Relaxed point defects in PbCa12O13 (I4/m)

Each is one defect in a periodic cell, named by the atoms that it adds and removes. Nearby atoms may have rearranged, and its site needn't be the most stable one. Unless it was free, the lattice is the bulk crystal's, which may come from another functional.

Ca in place of one O atom (Ca37O38Pb3, charge -2), loosely relaxed in r2SCAN:
78
Lattice="6.1584 -6.1584 -7.2548 -6.1584 -6.1584 -7.2548 6.1584 6.1584 -7.2548" pbc="T T T"
Ca 3.487 -4.419 -17.004
Ca 8.058 -3.379 -16.876
O 3.442 -6.8 -16.838
O 5.653 -3.443 -16.843
O 6.131 -6.132 -14.713
Ca 3.82 -6.645 -14.584
Ca 5.715 -3.864 -14.593
Ca 1.872 -9.471 -14.47
O 1.374 -7.167 -14.455
Ca 1.048 -4.852 -14.52
O 3.392 -4.335 -14.51
O 8.05 -3.346 -14.451
Ca 3.023 -2.037 -14.498
O 5.22 -1.402 -14.464
Ca 7.512 -1.022 -14.481
O 9.713 -0.619 -14.453
O 0.664 -2.648 -14.41
Pb 0.517 -0.347 -14.285
O 2.019 -9.376 -12.068
O -0.994 -7.446 -12.055
Ca 1.49 -7.08 -12.077
O 3.708 -6.666 -12.071
Pb 6.149 -6.165 -12.13
Ca -1.424 -5.215 -12.076
O 1.007 -4.857 -12.067
Ca 3.39 -4.308 -12.058
O 5.655 -3.694 -12.062
O 2.922 -1.993 -12.115
O 4.866 1.002 -12.05
Ca 7.141 1.402 -12.068
Ca 7.972 -3.44 -12.039
O -1.979 -3.004 -12.043
Ca 0.597 -2.656 -12.044
Ca 5.189 -1.431 -12.047
O 7.442 -1.036 -12.031
Ca 2.653 0.601 -12.041
Ca -0.282 -9.516 -11.853
Ca 9.633 -0.907 -11.844
Pb -0.005 -0.025 -11.192
O 6.106 -6.119 -9.876
Ca 2.63 -1.615 -9.785
O 1.437 -7.17 -9.655
Ca 0.941 -4.908 -9.696
O 3.332 -4.353 -9.712
O -3.323 -8.011 -9.637
Ca -1.001 -7.466 -9.589
Ca 3.825 -6.671 -9.582
Ca -3.799 -5.668 -9.618
O -1.423 -5.173 -9.632
Ca 5.623 -3.807 -9.605
O 7.98 -3.385 -9.603
Ca -1.76 -2.812 -9.62
O 5.125 -1.415 -9.638
Ca 7.437 -1.034 -9.585
O 2.742 0.649 -9.581
Ca 4.879 1.016 -9.616
O 7.2 1.408 -9.647
O 4.366 3.365 -9.606
Ca 6.714 3.781 -9.63
O 0.638 -2.767 -9.472
Ca 2.862 -3.853 -7.624
Ca 0.382 -2.205 -7.288
Ca 2.329 0.529 -7.323
O -3.487 -5.695 -7.153
Ca -1.316 -5.157 -7.221
O 0.94 -4.821 -7.211
O 5.556 -3.53 -7.227
O -1.888 -2.822 -7.214
O 2.742 -1.721 -7.242
Ca 5.122 -1.317 -7.243
O 4.819 1.003 -7.209
Ca 4.285 3.3 -7.194
Ca 4.539 -5.149 -6.183
O 3.193 -4.102 -4.876
Ca -1.828 -2.796 -4.784
O 0.509 -2.49 -4.8
Ca 2.812 -1.839 -4.795
O 2.488 0.496 -4.778

Ca in place of one O atom (Ca37O38Pb3, charge -4), loosely relaxed in r2SCAN:
78
Lattice="6.1584 -6.1584 -7.2548 -6.1584 -6.1584 -7.2548 6.1584 6.1584 -7.2548" pbc="T T T"
Ca 3.501 -4.432 -17.028
Ca 8.003 -3.406 -16.915
O 3.448 -6.804 -16.847
O 5.625 -3.429 -16.849
O 6.109 -6.096 -14.765
Ca 3.812 -6.646 -14.582
Ca 5.694 -3.861 -14.593
Ca 1.854 -9.45 -14.468
O 1.347 -7.176 -14.456
Ca 1.035 -4.899 -14.537
O 3.367 -4.363 -14.497
O 7.982 -3.359 -14.453
O 0.331 -2.886 -14.52
Ca 3.041 -2.087 -14.502
O 5.214 -1.376 -14.458
Ca 7.502 -1.031 -14.477
O 9.682 -0.715 -14.471
Pb 0.82 -0.314 -14.259
Ca 0.633 -2.621 -12.239
O 1.983 -9.351 -12.059
Ca 1.462 -7.092 -12.066
O 3.697 -6.683 -12.068
Ca -1.427 -5.197 -12.061
O 1.017 -4.849 -12.063
O 5.658 -3.719 -12.053
O 2.989 -2.077 -12.072
Ca 2.68 0.632 -12.068
Ca 7.179 1.403 -12.055
O -0.979 -7.436 -12.032
Ca 3.396 -4.34 -12.027
Ca 7.967 -3.442 -12.011
O -2.025 -3.009 -12.04
Ca 5.195 -1.442 -12.032
O 7.449 -1.049 -12.024
O 4.907 0.999 -12.031
Ca -0.381 -9.57 -11.928
Ca 9.65 -0.887 -11.873
Pb 0.019 -0.047 -11.186
O 6.064 -6.175 -9.917
Ca 2.608 -1.614 -9.8
Ca 0.988 -4.883 -9.691
O 3.338 -4.386 -9.674
O 7.226 1.369 -9.666
O 4.314 3.345 -9.658
O -3.285 -8.042 -9.649
Ca -0.995 -7.453 -9.598
O 1.421 -7.167 -9.65
Ca 3.806 -6.707 -9.569
O -1.379 -5.151 -9.64
O 7.938 -3.376 -9.612
Ca -1.683 -2.77 -9.637
O 5.131 -1.399 -9.644
Ca 7.44 -1.052 -9.598
O 2.753 0.653 -9.579
Ca 4.886 1.035 -9.615
Ca -3.787 -5.65 -9.527
Ca 5.619 -3.852 -9.54
Ca 6.7 3.81 -9.533
O 0.667 -2.766 -9.386
Ca 2.913 -3.783 -7.554
Ca 0.404 -2.151 -7.251
Ca 2.317 0.549 -7.33
Ca -1.231 -5.089 -7.227
O 1.015 -4.839 -7.18
O 5.31 -3.436 -7.234
O -1.817 -2.737 -7.21
O 2.708 -1.665 -7.194
Ca 5.095 -1.276 -7.25
O 4.709 0.949 -7.192
Ca 4.248 3.252 -7.217
O -3.338 -5.284 -7.132
Ca 4.617 -5.277 -6.33
O 3.251 -4.121 -4.914
Pb 0.01 -0.02 -4.867
Ca -1.83 -2.797 -4.786
O 0.525 -2.503 -4.778
Ca 2.818 -1.836 -4.76
O 2.48 0.496 -4.718

Ca in place of one O atom (Ca37O38Pb3, charge +3, atomic moments summing to 0.5 μB), loosely relaxed in r2SCAN:
78
Lattice="6.1584 -6.1584 -7.2548 -6.1584 -6.1584 -7.2548 6.1584 6.1584 -7.2548" pbc="T T T"
Pb 6.163 -6.142 -21.652
O 3.631 -6.707 -17.023
Ca 3.309 -4.262 -16.96
O 5.753 -3.582 -16.89
Ca 8.186 -3.133 -16.947
Pb 6.5 -5.66 -16.725
O 1.434 -7.138 -14.559
Ca 3.786 -6.635 -14.566
Ca 1.004 -4.831 -14.605
O 0.552 -2.504 -14.575
Ca 2.899 -1.889 -14.588
Ca 7.499 -0.943 -14.6
O 9.807 -0.456 -14.574
Ca 1.849 -9.466 -14.475
O 3.37 -4.272 -14.549
O 8.066 -3.305 -14.53
O 5.193 -1.387 -14.53
O 6.208 -6.092 -14.436
Ca 5.685 -3.674 -14.442
Ca 0.78 -2.692 -12.348
Ca 9.528 -0.309 -12.347
O -1.867 -2.793 -12.163
Ca -0.5 -9.79 -12.106
O 1.87 -9.512 -12.091
O -0.946 -7.553 -12.116
Ca 1.431 -7.114 -12.133
O 3.724 -6.658 -12.143
Ca -1.368 -5.204 -12.101
O 1.022 -4.827 -12.147
Ca 3.402 -4.314 -12.118
O 5.678 -3.656 -12.092
Ca 8.048 -3.306 -12.109
O 2.841 -1.865 -12.133
Ca 5.185 -1.379 -12.086
O 7.472 -0.942 -12.147
Ca 2.507 0.527 -12.112
O 4.742 0.987 -12.092
Ca 7.045 1.467 -12.118
O 9.5 1.928 -12.13
Ca -0.898 -1.347 -10.893
O 0.481 -2.524 -9.763
O -3.314 -8.058 -9.718
Ca -0.958 -7.506 -9.703
O 1.437 -7.07 -9.715
Ca 3.803 -6.589 -9.675
Ca -3.815 -5.736 -9.665
O -1.426 -5.232 -9.665
Ca 0.977 -4.778 -9.693
O 3.337 -4.236 -9.718
Ca 5.672 -3.754 -9.66
O 7.997 -3.374 -9.677
Ca 2.854 -1.885 -9.704
O 5.177 -1.397 -9.682
Ca 7.515 -0.978 -9.703
Ca 4.815 0.996 -9.671
O 7.147 1.412 -9.723
O 4.324 3.385 -9.698
Ca 6.657 3.772 -9.676
O 2.544 0.628 -9.635
Ca -2.105 -3.122 -9.458
O 6.16 -6.155 -9.382
O -3.707 -5.652 -7.259
O 0.955 -4.716 -7.276
Ca 3.289 -4.187 -7.331
Ca 0.488 -2.366 -7.313
O 2.82 -1.846 -7.302
Ca 5.205 -1.375 -7.286
O 4.795 0.98 -7.258
Ca 4.294 3.331 -7.292
Ca -1.379 -5.225 -7.229
O 5.657 -3.704 -7.242
O -1.894 -2.831 -7.246
Ca 2.496 0.528 -7.184
Ca -1.879 -2.811 -4.861
O 0.497 -2.43 -4.889
Ca 2.85 -1.875 -4.869
Pb 0.029 0.001 -4.819
O 2.514 0.527 -4.833

Ca in place of one O atom (Ca37O38Pb3, charge +1, atomic moments summing to 0.4 μB), loosely relaxed in r2SCAN:
78
Lattice="6.1584 -6.1584 -7.2548 -6.1584 -6.1584 -7.2548 6.1584 6.1584 -7.2548" pbc="T T T"
O 3.606 -6.795 -16.994
Pb 6.527 -5.605 -17.022
Ca 3.33 -4.281 -16.956
Ca 8.211 -3.101 -16.9
O 5.809 -3.498 -16.832
O 6.224 -6.06 -14.962
Ca 3.803 -6.649 -14.601
Ca 1.016 -4.844 -14.578
Ca 2.9 -1.891 -14.556
Ca 7.49 -0.944 -14.57
O 1.439 -7.149 -14.537
O 3.39 -4.302 -14.541
Ca 5.706 -3.708 -14.48
O 8.071 -3.291 -14.486
O 0.572 -2.59 -14.519
O 5.193 -1.389 -14.511
O 9.731 -0.467 -14.518
Ca 1.826 -9.501 -14.445
Pb -0.029 -0.043 -14.281
Ca 0.838 -2.693 -12.301
Ca 9.52 -0.254 -12.306
Ca -0.533 -9.793 -12.104
O 1.868 -9.519 -12.053
O -0.973 -7.538 -12.093
Ca 1.428 -7.131 -12.104
O 3.696 -6.679 -12.108
Ca -1.386 -5.203 -12.085
O 1.034 -4.857 -12.125
Ca 3.434 -4.339 -12.098
O 5.69 -3.66 -12.073
Ca 8.042 -3.316 -12.087
O -1.918 -2.871 -12.126
O 2.924 -1.939 -12.12
Ca 5.197 -1.401 -12.074
O 7.457 -0.937 -12.114
Ca 2.518 0.506 -12.111
O 4.759 0.986 -12.07
Ca 7.039 1.486 -12.101
O 9.406 1.992 -12.122
Ca -0.897 -1.345 -10.998
O 6.164 -6.143 -10.091
O -3.314 -8.057 -9.68
Ca -0.968 -7.497 -9.686
O 1.449 -7.051 -9.688
Ca 0.98 -4.779 -9.68
O 3.338 -4.23 -9.684
O 0.43 -2.565 -9.746
Ca 2.837 -1.868 -9.704
O 5.169 -1.4 -9.664
Ca 7.511 -0.997 -9.684
Ca 4.831 1.01 -9.653
O 7.167 1.409 -9.699
O 4.343 3.404 -9.652
Ca 3.867 -6.576 -9.642
Ca -3.879 -5.734 -9.634
O -1.435 -5.234 -9.648
Ca 5.681 -3.808 -9.636
O 7.99 -3.387 -9.63
O 2.606 0.703 -9.578
Ca 6.652 3.828 -9.648
Ca -2.091 -3.098 -9.461
Ca 0.474 -2.342 -7.355
O 0.953 -4.698 -7.268
Ca 3.296 -4.181 -7.301
O 2.793 -1.834 -7.297
Ca 5.185 -1.359 -7.268
O -3.618 -5.639 -7.189
Ca -1.369 -5.213 -7.217
O 5.631 -3.612 -7.178
O -1.888 -2.823 -7.222
Ca 2.458 0.545 -7.224
O 4.792 0.981 -7.24
Ca 4.305 3.339 -7.232
Pb 0.024 -0.02 -4.987
O 0.477 -2.443 -4.851
Ca -1.882 -2.808 -4.835
Ca 2.818 -1.855 -4.846
O 2.505 0.525 -4.811

Ca in place of one O atom (Ca37O38Pb3, charge -1, atomic moments summing to 0.5 μB), loosely relaxed in r2SCAN:
78
Lattice="6.1584 -6.1584 -7.2548 -6.1584 -6.1584 -7.2548 6.1584 6.1584 -7.2548" pbc="T T T"
Pb 6.134 -6.158 -18.182
Ca 3.462 -4.395 -17.01
O 3.467 -6.811 -16.851
O 5.688 -3.47 -16.863
Ca 8.087 -3.343 -16.872
O 6.131 -6.134 -14.696
Ca 3.821 -6.641 -14.583
Ca 5.724 -3.865 -14.592
Ca 1.885 -9.458 -14.474
O 1.384 -7.151 -14.456
Ca 1.039 -4.835 -14.519
O 3.392 -4.332 -14.518
O 8.062 -3.342 -14.451
Ca 3.033 -2.049 -14.502
O 5.227 -1.413 -14.469
Ca 7.523 -1.012 -14.483
O 0.646 -2.622 -14.409
O 9.753 -0.614 -14.413
Pb 0.54 -0.36 -14.366
O 1.97 -9.425 -12.064
O -0.982 -7.452 -12.053
Ca 1.483 -7.071 -12.075
O 3.706 -6.663 -12.065
Pb 6.144 -6.166 -12.127
Ca -1.412 -5.204 -12.084
O 1.013 -4.826 -12.077
Ca 3.383 -4.294 -12.054
O 5.66 -3.698 -12.059
O 2.902 -1.962 -12.112
O 4.831 0.986 -12.062
Ca 7.12 1.402 -12.082
Ca 7.974 -3.431 -12.049
O -1.906 -2.938 -12.037
Ca 0.582 -2.622 -12.024
Ca 5.195 -1.435 -12.049
O 7.458 -1.032 -12.031
Ca 2.622 0.561 -12.034
Ca -0.311 -9.52 -11.874
Ca 9.629 -0.864 -11.854
O 6.111 -6.114 -9.841
Ca 2.66 -1.657 -9.763
O 1.451 -7.151 -9.652
Ca 0.935 -4.887 -9.699
O 3.329 -4.323 -9.687
O 7.196 1.408 -9.658
Ca 6.707 3.763 -9.658
O -3.32 -8.03 -9.65
Ca -0.987 -7.479 -9.594
Ca 3.829 -6.658 -9.584
Ca -3.786 -5.676 -9.646
O -1.431 -5.193 -9.639
Ca 5.635 -3.804 -9.602
O 7.999 -3.386 -9.614
Ca -1.818 -2.859 -9.604
O 5.133 -1.424 -9.632
Ca 7.444 -1.026 -9.586
O 2.717 0.646 -9.61
Ca 4.871 1.005 -9.624
O 4.36 3.368 -9.61
O 0.584 -2.742 -9.52
Ca 2.873 -3.888 -7.569
Ca 0.37 -2.213 -7.309
O 2.746 -1.74 -7.263
Ca 2.323 0.521 -7.329
O -3.514 -5.697 -7.166
Ca -1.331 -5.176 -7.226
O 0.922 -4.809 -7.231
O 5.61 -3.563 -7.185
O -1.898 -2.83 -7.211
Ca 5.138 -1.332 -7.243
O 4.811 0.988 -7.217
Ca 4.286 3.284 -7.204
Ca 4.584 -5.16 -6.153
O 3.185 -4.105 -4.916
Ca -1.848 -2.806 -4.792
O 0.493 -2.492 -4.814
Ca 2.803 -1.836 -4.816
O 2.501 0.509 -4.793

Ca in place of one O atom (Ca37O38Pb3, charge -3, atomic moments summing to 0.6 μB), loosely relaxed in r2SCAN:
78
Lattice="6.1584 -6.1584 -7.2548 -6.1584 -6.1584 -7.2548 6.1584 6.1584 -7.2548" pbc="T T T"
Ca 3.492 -4.425 -17.022
Ca 8.032 -3.389 -16.893
O 3.444 -6.795 -16.846
O 5.638 -3.442 -16.849
O 6.131 -6.114 -14.72
Ca 3.822 -6.641 -14.583
Ca 5.71 -3.864 -14.592
Ca 1.873 -9.44 -14.47
O 1.362 -7.168 -14.454
Ca 1.037 -4.892 -14.523
O 3.381 -4.351 -14.507
O 8.013 -3.352 -14.451
Ca 3.027 -2.085 -14.5
O 5.2 -1.384 -14.463
Ca 7.497 -1.026 -14.478
O 9.681 -0.667 -14.46
O 0.432 -2.823 -14.437
Pb 0.706 -0.413 -14.277
O 2.002 -9.356 -12.054
Ca 1.475 -7.089 -12.063
O 3.701 -6.671 -12.063
Ca -1.43 -5.212 -12.065
O 1.013 -4.866 -12.053
O 5.651 -3.701 -12.064
Ca 0.59 -2.666 -12.102
O 2.952 -2.044 -12.102
Ca 2.659 0.639 -12.069
Ca 7.161 1.405 -12.063
O -0.99 -7.444 -12.046
Ca 3.387 -4.327 -12.039
Ca 7.967 -3.441 -12.028
O -2.006 -3.006 -12.034
Ca 5.187 -1.429 -12.045
O 7.444 -1.037 -12.03
O 4.886 1.004 -12.041
Ca -0.336 -9.544 -11.891
Ca 9.642 -0.888 -11.866
Pb 0.017 -0.034 -11.201
O 6.083 -6.117 -9.875
Ca 2.615 -1.616 -9.796
Ca 0.966 -4.893 -9.681
O 3.331 -4.356 -9.681
O 7.213 1.393 -9.66
O -3.299 -8.041 -9.646
Ca -0.997 -7.459 -9.594
O 1.427 -7.168 -9.644
Ca 3.818 -6.682 -9.569
Ca -3.797 -5.656 -9.558
O -1.404 -5.166 -9.638
Ca 5.62 -3.81 -9.592
O 7.962 -3.37 -9.618
Ca -1.745 -2.795 -9.625
O 5.126 -1.407 -9.646
Ca 7.437 -1.036 -9.596
O 2.745 0.654 -9.583
Ca 4.88 1.023 -9.618
O 4.344 3.359 -9.629
Ca 6.705 3.789 -9.573
O 0.628 -2.76 -9.465
Ca 2.911 -3.834 -7.557
Ca 0.4 -2.186 -7.288
Ca 2.331 0.538 -7.326
O -3.414 -5.369 -7.155
Ca -1.276 -5.113 -7.225
O 0.978 -4.811 -7.202
O 5.494 -3.498 -7.239
O -1.842 -2.758 -7.21
O 2.731 -1.703 -7.229
Ca 5.109 -1.307 -7.248
O 4.755 0.956 -7.203
Ca 4.275 3.274 -7.199
Ca 4.616 -5.237 -6.278
O 3.238 -4.117 -4.929
Pb 0.001 -0.014 -4.86
Ca -1.823 -2.789 -4.782
O 0.523 -2.494 -4.786
Ca 2.814 -1.838 -4.775
O 2.48 0.492 -4.751

Pb in place of one O atom (Ca36O38Pb4, charge +2), loosely relaxed in r2SCAN:
78
Lattice="6.1584 -6.1584 -7.2548 -6.1584 -6.1584 -7.2548 6.1584 6.1584 -7.2548" pbc="T T T"
O 3.605 -6.635 -16.912
Ca 3.298 -4.258 -16.925
O 5.684 -3.67 -16.875
Ca 8.09 -3.286 -16.901
Pb 6.264 -5.993 -16.695
Ca 0.989 -4.829 -14.559
Ca 1.931 -9.444 -14.539
O 1.405 -7.155 -14.509
Ca 3.732 -6.653 -14.535
O 6.174 -6.125 -14.549
O 3.354 -4.289 -14.5
Ca 5.661 -3.691 -14.471
O 8.055 -3.323 -14.477
O 0.545 -2.546 -14.533
Ca 2.837 -1.905 -14.522
O 5.164 -1.391 -14.532
Ca 7.496 -0.976 -14.547
O 9.762 -0.476 -14.529
Ca -0.576 -9.746 -12.093
O 1.827 -9.598 -12.092
O -0.989 -7.549 -12.093
Ca 1.421 -7.199 -12.093
O 3.723 -6.709 -12.092
Ca -1.342 -5.241 -12.093
O 1.029 -4.991 -12.093
Ca 3.423 -4.361 -12.093
O 5.691 -3.697 -12.092
Ca 8.021 -3.303 -12.093
Ca 0.821 -2.871 -12.094
O -1.67 -2.519 -12.093
O 2.928 -1.996 -12.093
Ca 5.151 -1.403 -12.093
O 7.354 -1.009 -12.092
Pb -0.269 -0.4 -12.096
Ca 9.363 -0.322 -12.094
Ca 2.584 0.477 -12.093
O 4.744 0.984 -12.093
Ca 7.004 1.462 -12.093
O 9.363 1.993 -12.093
O -3.341 -8.019 -9.685
Ca -0.979 -7.535 -9.662
O 1.405 -7.155 -9.676
Ca 3.733 -6.653 -9.65
Ca -3.679 -5.629 -9.724
O -1.381 -5.173 -9.708
O 3.354 -4.289 -9.686
Ca 5.661 -3.691 -9.713
O 8.054 -3.323 -9.708
Ca -1.831 -2.761 -9.709
O 0.544 -2.545 -9.653
Ca 2.837 -1.904 -9.663
O 5.164 -1.392 -9.654
O 7.109 1.403 -9.694
O 4.287 3.352 -9.669
Ca 6.656 3.732 -9.652
O 6.175 -6.125 -9.633
Ca 0.988 -4.828 -9.626
Ca 7.497 -0.976 -9.638
O 2.479 0.533 -9.614
Ca 4.774 0.984 -9.632
Pb 6.264 -5.995 -7.485
O -3.68 -5.626 -7.317
Ca -1.384 -5.174 -7.299
Ca 3.299 -4.257 -7.261
O 5.684 -3.67 -7.311
O -1.871 -2.806 -7.262
Ca 0.497 -2.426 -7.279
Ca 5.18 -1.377 -7.269
O 0.95 -4.755 -7.237
O 2.817 -1.86 -7.246
Ca 2.479 0.529 -7.207
O 4.777 0.986 -7.223
Ca 4.327 3.398 -7.221
Ca -1.898 -2.838 -4.838
O 0.449 -2.444 -4.838
Ca 2.805 -1.87 -4.838
Pb 0.016 -0.026 -4.837
O 2.535 0.571 -4.838

Pb in place of one O atom (Ca36O38Pb4, charge +4), loosely relaxed in r2SCAN:
78
Lattice="6.1584 -6.1584 -7.2548 -6.1584 -6.1584 -7.2548 6.1584 6.1584 -7.2548" pbc="T T T"
Pb 5.131 -5.479 -20.354
Ca 3.344 -4.298 -16.896
O 5.678 -3.63 -16.851
Ca 8.124 -3.289 -16.854
O 3.641 -6.694 -16.847
O 0.584 -2.527 -14.555
Ca 1.901 -9.467 -14.476
O 1.382 -7.157 -14.453
Ca 3.761 -6.649 -14.521
Ca 0.988 -4.81 -14.527
O 3.367 -4.308 -14.492
Ca 5.711 -3.787 -14.525
O 8.079 -3.311 -14.472
Ca 3.001 -2.018 -14.485
O 5.222 -1.421 -14.47
Ca 7.518 -0.965 -14.49
O 9.828 -0.383 -14.343
O 1.902 -9.503 -12.059
Ca 1.464 -7.006 -12.075
Ca -1.386 -5.147 -12.112
O 0.981 -4.716 -12.099
Ca 3.327 -4.269 -12.071
O 5.635 -3.731 -12.051
Ca 7.958 -3.403 -12.094
O -1.862 -2.799 -12.063
Ca 0.515 -2.509 -12.067
O 2.761 -1.845 -12.096
Ca 5.161 -1.422 -12.054
O 7.404 -1.031 -12.054
Ca 2.523 0.516 -12.065
O 4.736 0.96 -12.071
Ca 7.076 1.347 -12.118
O 9.554 1.856 -12.117
O -0.972 -7.4 -12.035
O 3.72 -6.643 -12.042
Ca -0.326 -9.41 -11.783
Ca 9.5 -0.802 -11.777
Ca -3.622 -5.636 -9.821
Pb 0.061 -0.028 -9.785
Ca 6.672 3.596 -9.818
O -3.349 -8.038 -9.652
Ca 3.768 -6.632 -9.666
O -1.383 -5.165 -9.656
Ca 0.947 -4.767 -9.681
O 3.333 -4.271 -9.662
Ca 5.658 -3.773 -9.665
O 0.498 -2.45 -9.664
Ca 2.845 -1.874 -9.681
O 2.462 0.505 -9.675
O 7.144 1.354 -9.702
Ca -0.961 -7.461 -9.562
O 1.437 -7.112 -9.65
O 8.026 -3.359 -9.647
Ca -1.881 -2.873 -9.591
O 5.165 -1.456 -9.605
Ca 7.453 -1.005 -9.554
Ca 4.769 0.947 -9.646
O 4.308 3.362 -9.627
Pb -5.634 -6.518 -7.78
O 0.004 0.005 -7.635
Ca 3.099 -4.111 -7.372
O -3.624 -5.715 -7.3
O 0.925 -4.737 -7.266
Ca 0.438 -2.369 -7.272
Ca 2.41 0.494 -7.281
O 4.764 0.99 -7.26
Ca -1.364 -5.187 -7.233
O -1.908 -2.832 -7.211
O 2.789 -1.846 -7.243
Ca 5.152 -1.349 -7.212
Ca 4.276 3.307 -7.228
O 5.562 -3.715 -7.084
O 0.521 -2.524 -4.865
Pb -0.015 -0.031 -4.945
O 2.489 0.507 -4.868
Ca -1.896 -2.84 -4.82
Ca 2.836 -1.862 -4.844
O 0.073 -0.047 -2.645

Pb in place of one O atom (Ca36O38Pb4, charge -2), loosely relaxed in r2SCAN:
78
Lattice="6.1584 -6.1584 -7.2548 -6.1584 -6.1584 -7.2548 6.1584 6.1584 -7.2548" pbc="T T T"
Pb 6.137 -6.159 -19.369
Ca 3.343 -4.281 -16.968
Ca 8.024 -3.339 -16.96
O 3.515 -6.693 -16.891
O 5.62 -3.521 -16.888
Pb 6.148 -6.152 -16.728
O 0.533 -2.626 -14.569
O 9.684 -0.533 -14.575
Ca 1.865 -9.5 -14.488
O 1.39 -7.143 -14.513
Ca 3.747 -6.66 -14.525
Ca 0.996 -4.82 -14.547
O 3.345 -4.293 -14.521
Ca 5.652 -3.745 -14.522
O 8.017 -3.344 -14.519
Ca 2.811 -1.875 -14.487
O 5.162 -1.39 -14.512
Ca 7.49 -0.998 -14.544
Ca -0.562 -9.623 -12.092
O 1.976 -9.39 -12.096
O -1.02 -7.444 -12.102
Ca 1.397 -7.121 -12.099
O 3.637 -6.661 -12.105
Pb 6.148 -6.156 -12.1
Ca -1.411 -5.181 -12.099
O 1.004 -4.858 -12.1
Ca 3.36 -4.294 -12.098
O 5.644 -3.644 -12.103
Ca 8.005 -3.361 -12.098
O -2.003 -2.919 -12.096
Ca 0.561 -2.673 -12.095
O 2.912 -1.986 -12.097
Ca 5.181 -1.399 -12.099
O 7.441 -1.002 -12.101
Ca 9.628 -0.568 -12.091
Ca 2.665 0.571 -12.092
O 4.854 1.012 -12.1
Ca 7.118 1.407 -12.099
O 9.383 1.996 -12.095
O 6.125 -6.15 -9.856
O -3.357 -8.016 -9.677
Ca -1.008 -7.487 -9.652
O 1.386 -7.141 -9.686
Ca 3.745 -6.659 -9.678
Ca -3.758 -5.648 -9.681
O -1.405 -5.164 -9.685
O 3.338 -4.289 -9.678
Ca 5.647 -3.746 -9.679
O 8.016 -3.346 -9.677
Ca -1.875 -2.805 -9.708
Ca 2.807 -1.872 -9.706
O 5.159 -1.39 -9.687
Ca 7.483 -1 -9.653
Ca 4.812 1.007 -9.651
O 7.139 1.401 -9.687
O 4.286 3.351 -9.678
Ca 6.653 3.754 -9.679
Ca 0.995 -4.817 -9.649
O 0.53 -2.621 -9.629
O 2.617 0.54 -9.63
O -3.532 -5.618 -7.312
Ca -1.342 -5.149 -7.288
O 0.986 -4.759 -7.255
O 5.624 -3.528 -7.318
O -1.87 -2.804 -7.264
Ca 0.501 -2.405 -7.265
O 2.807 -1.86 -7.263
Ca 5.149 -1.334 -7.29
Ca 2.402 0.51 -7.264
O 4.759 0.993 -7.258
Ca 3.353 -4.289 -7.223
Ca 4.285 3.359 -7.229
O 0.01 0.001 -7.089
Ca -1.869 -2.788 -4.843
O 0.496 -2.506 -4.843
Ca 2.787 -1.857 -4.843
O 2.505 0.513 -4.841
Pb 0.03 -0.001 -0.222

Pb in place of one O atom (Ca36O38Pb4, charge -4), loosely relaxed in r2SCAN:
78
Lattice="6.1584 -6.1584 -7.2548 -6.1584 -6.1584 -7.2548 6.1584 6.1584 -7.2548" pbc="T T T"
Pb 6.128 -6.085 -19.738
Pb 6.147 -6.139 -17.016
O 3.509 -6.71 -16.907
Ca 3.344 -4.28 -16.947
O 5.631 -3.509 -16.929
Ca 8.044 -3.316 -16.945
Ca 3.776 -6.676 -14.552
Ca 5.635 -3.771 -14.56
O 1.402 -7.171 -14.481
Ca 1.017 -4.882 -14.503
O 3.358 -4.329 -14.521
O 7.984 -3.358 -14.521
Ca 2.766 -1.773 -14.469
O 5.123 -1.412 -14.513
Ca 7.409 -1.018 -14.535
Ca 1.778 -9.6 -14.434
O 0.553 -2.806 -14.435
O 9.45 -0.551 -14.365
Pb 6.138 -6.149 -12.173
O 5.633 -3.642 -12.164
O -1.008 -7.418 -12.097
Ca 1.422 -7.109 -12.074
O 3.661 -6.653 -12.103
Ca -1.426 -5.167 -12.09
O 1.008 -4.85 -12.057
Ca 3.361 -4.289 -12.09
Ca 7.983 -3.373 -12.078
Ca 0.552 -2.636 -12.065
Ca 5.164 -1.396 -12.102
Ca 9.625 -0.607 -12.05
Ca 2.67 0.589 -12.06
O 4.888 1.011 -12.058
Ca 7.144 1.39 -12.113
Ca -0.578 -9.592 -12.032
O 1.977 -9.356 -12.048
O -2.014 -2.923 -12.049
O 2.906 -1.984 -12.046
O 7.41 -1.022 -12.04
O 9.381 2.023 -12.046
O 6.107 -5.78 -10.009
O -3.301 -8.057 -9.73
O 1.38 -7.127 -9.673
O -1.387 -5.161 -9.678
O 3.318 -4.274 -9.654
Ca -1.901 -2.831 -9.67
O 0.523 -2.593 -9.654
Ca 2.814 -1.875 -9.674
O 5.147 -1.353 -9.681
O 2.618 0.544 -9.651
O 7.154 1.371 -9.666
O 4.255 3.309 -9.729
Ca 6.693 3.635 -9.705
Ca -1.023 -7.469 -9.641
Ca 3.783 -6.647 -9.615
Ca -3.803 -5.648 -9.606
Ca 1.014 -4.803 -9.628
Ca 5.62 -3.673 -9.646
O 8.032 -3.32 -9.647
Ca 7.482 -1.013 -9.618
Ca 4.812 1.004 -9.633
Pb 6.262 5.647 -7.828
Ca -1.273 -5.108 -7.277
O 5.596 -3.469 -7.326
O -1.808 -2.767 -7.26
Ca 0.527 -2.367 -7.283
O 2.806 -1.824 -7.254
Ca 5.135 -1.324 -7.261
O 0.022 0.007 -7.275
Ca 2.38 0.524 -7.292
O 4.736 0.985 -7.25
O 1.01 -4.713 -7.244
Ca 3.446 -4.405 -7.171
Ca 4.278 3.419 -7.215
O -3.34 -5.485 -7.129
Ca -1.866 -2.797 -4.854
O 0.503 -2.517 -4.823
Ca 2.786 -1.844 -4.847
O 2.485 0.515 -4.846
